Relaxed surfaces of Sc3Hf5N8 (R-3m)

Miller indices refer to the conventional cell with roughly a = 6.4 Å, c = 15.7 Å. A slab's termination, or an adsorbate's site, needn't be the most stable one. Unless it was free, the lattice is the bulk crystal's, which may come from another functional.

A (01-12) slab with CO added as an adsorbate (CHf10N16OSc6), relaxed in RPBE with the first 16 atoms held:
34
Lattice="6.4475 0 0 0 6.4507 0 0 0 21.8634" pbc="T T F"
N 3.224 0.053 6.231
N 0 3.187 6.248
N 0 0.04 6.26
N 3.224 3.19 6.26
Hf 1.617 1.61 6.385
Hf 4.83 1.61 6.385
Sc 1.615 4.844 6.355
Sc 4.833 4.844 6.355
Hf 0 0.003 8.545
Sc 3.224 0.003 8.545
N 1.606 1.622 8.536
N 4.842 1.622 8.536
Hf 0 3.228 8.545
Hf 3.224 3.228 8.545
N 1.606 4.835 8.553
N 4.842 4.835 8.553
Sc 1.617 1.644 10.799
Sc 4.83 1.644 10.799
N 3.223 3.228 10.84
Hf 1.617 4.804 10.798
Hf 4.831 4.804 10.798
N 0 3.235 10.871
N 0 6.442 10.856
N 3.224 6.436 10.9
Hf 0 0.011 12.962
Hf 3.224 0.013 12.999
Sc 6.446 3.217 13.044
N 1.613 1.573 13.109
N 4.835 1.573 13.108
Hf 3.225 3.224 13.113
N 1.607 4.88 13.093
N 4.841 4.88 13.093
C 3.244 3.301 15.413
O 3.263 3.378 16.574

A (01-12) slab with Cl added as an adsorbate (ClHf10N16Sc6), relaxed in RPBE with the first 16 atoms held:
33
Lattice="6.4475 0 0 0 6.4507 0 0 0 21.8634" pbc="T T F"
N 3.224 0.053 6.231
N 0 3.187 6.248
N 0 0.04 6.26
N 3.224 3.19 6.26
Hf 1.617 1.61 6.385
Hf 4.83 1.61 6.385
Sc 1.615 4.844 6.355
Sc 4.833 4.844 6.355
Hf 0 0.003 8.545
Sc 3.224 0.003 8.545
N 1.606 1.622 8.536
N 4.842 1.622 8.536
Hf 0 3.228 8.545
Hf 3.224 3.228 8.545
N 1.606 4.835 8.553
N 4.842 4.835 8.553
Sc 1.617 1.646 10.791
Sc 4.831 1.646 10.791
Hf 1.615 4.802 10.784
Hf 4.832 4.802 10.784
N 0 3.235 10.879
N 3.224 3.235 10.909
N 0 6.442 10.885
N 3.224 6.435 10.905
Hf 0 0.015 12.971
Hf 3.224 0.009 12.999
N 1.619 1.577 13.086
N 4.829 1.577 13.085
Sc 0.001 3.218 13.053
N 1.617 4.872 13.065
N 4.831 4.872 13.065
Hf 3.223 3.213 13.222
Cl 3.226 3.26 15.68

A (01-12) slab with Cl added as an adsorbate (ClHf10N16Sc6), relaxed in RPBE with the first 16 atoms held:
33
Lattice="6.4475 0 0 0 6.4507 0 0 0 21.8634" pbc="T T F"
N 1.632 1.595 6.218
N 4.815 1.595 6.218
N 1.627 4.856 6.221
N 4.82 4.856 6.221
Hf 0 0.006 6.395
Hf 3.224 0.009 6.385
Sc 0 3.223 6.353
Hf 3.224 3.221 6.395
Sc 1.612 1.614 8.539
Sc 4.836 1.614 8.539
N 3.224 3.239 8.539
Hf 1.612 4.84 8.539
Hf 4.836 4.84 8.539
N 0 6.44 8.538
N 3.224 6.432 8.524
N 0 3.247 8.553
Sc 3.202 0 10.793
Hf 0.022 3.236 10.788
Hf 3.202 3.24 10.779
Hf 0.024 6.445 10.779
N 1.606 1.624 10.892
N 4.841 1.622 10.898
N 1.61 4.84 10.885
N 4.84 4.839 10.863
N 6.437 0.036 13.041
Hf 4.832 1.611 12.999
N 3.235 3.199 13.04
N 6.431 3.201 13.04
Sc 4.828 4.85 13.018
N 3.238 0.044 13.07
Sc 1.615 4.848 13.054
Hf 1.621 1.611 13.248
Cl 1.586 1.653 15.703
